Relaxed point defects in Pd6Ag3Te (P21/m)

Each is one defect in a periodic cell, named by the atoms that it adds and removes. Nearby atoms may have rearranged, and its site needn't be the most stable one. Unless it was free, the lattice is the bulk crystal's, which may come from another functional.

One interstitial O atom (Ag24OPd48Te8), relaxed in PBEsol with the lattice free:
81
Lattice="8.8055 -8.084 0.0748 -0.5075 -8.082 8.9969 -18.6294 -16.1678 17.837" pbc="T T T"
Te 3.48 -5.11 1.241
Pd 5.503 -7.071 1.718
Pd 2.807 -7.076 2.835
Pd 4.607 -9.082 3.622
Ag 6.363 -11.111 4.476
Ag 1.918 -9.092 4.54
Pd 3.65 -11.12 5.268
Pd -0.692 -9.087 5.397
Pd -0.709 -5.035 5.381
Pd 5.459 -13.105 6.246
Ag 1.008 -11.123 6.297
Ag 1.057 -7.074 6.307
Pd -1.562 -7.1 7.117
Pd -1.618 -11.114 7.167
Pd 2.744 -13.132 7.277
Te -4.108 -7.036 7.741
Ag -0.012 -13.139 8.099
Ag 0.039 -9.11 8.105
Pd -2.767 -13.14 8.94
Pd 1.668 -15.163 9.019
Pd 1.698 -11.127 9.033
Pd -2.736 -9.082 8.954
Ag -1.066 -15.164 9.875
Ag -1.053 -11.108 9.906
Te 3.126 -17.165 10.208
Te -5.669 -13.148 10.154
Pd -3.821 -11.107 10.646
Pd -3.812 -15.167 10.67
Pd 0.601 -17.155 10.839
Pd 0.514 -13.139 10.888
Ag -1.982 -17.087 11.727
Pd -6.485 -15.168 11.745
Ag -2.087 -13.132 11.675
Pd -6.516 -11.112 11.675
Pd -0.304 -19.196 12.59
Pd -0.307 -15.121 12.632
Pd -4.721 -13.141 12.572
Pd -4.697 -17.132 12.657
Ag -2.948 -15.125 13.45
Ag -2.899 -19.176 13.511
Ag -7.374 -17.184 13.495
Ag -7.404 -13.144 13.45
Pd -5.614 -19.199 14.303
Pd -10.018 -17.179 14.28
Pd -5.637 -15.129 14.329
Pd -10.016 -13.141 14.299
Pd -3.839 -21.219 15.124
Ag -8.296 -19.188 15.227
Pd -3.843 -17.156 15.187
Ag -8.3 -15.166 15.225
Pd -10.938 -15.154 16.028
Pd -10.967 -19.209 16.057
Pd -6.493 -21.213 16.218
Pd -6.521 -17.158 16.242
Te -13.468 -15.154 16.636
Te -4.661 -19.192 16.723
Ag -9.207 -21.24 16.979
Ag -9.33 -17.185 17.004
Pd -11.775 -21.39 17.834
Pd -7.512 -23.284 17.944
Pd -7.58 -19.191 17.917
Pd -12.109 -17.193 17.854
O -13.4 -20.212 18.302
Ag -10.243 -23.33 18.819
Ag -10.323 -19.181 18.801
Te -6.131 -25.299 19.2
Pd -8.711 -21.235 19.746
Pd -8.674 -25.309 19.799
Pd -12.976 -18.997 19.878
Ag -11.35 -25.265 20.584
Ag -11.332 -21.218 20.596
Pd -15.779 -19.233 20.659
Pd -9.625 -27.285 21.542
Pd -9.609 -23.254 21.526
Pd -14.021 -21.215 21.459
Ag -12.252 -23.223 22.297
Ag -16.691 -21.21 22.42
Pd -14.927 -23.244 23.212
Pd -13.144 -25.232 24.004
Pd -15.86 -25.277 25.106
Te -14.056 -27.199 25.445
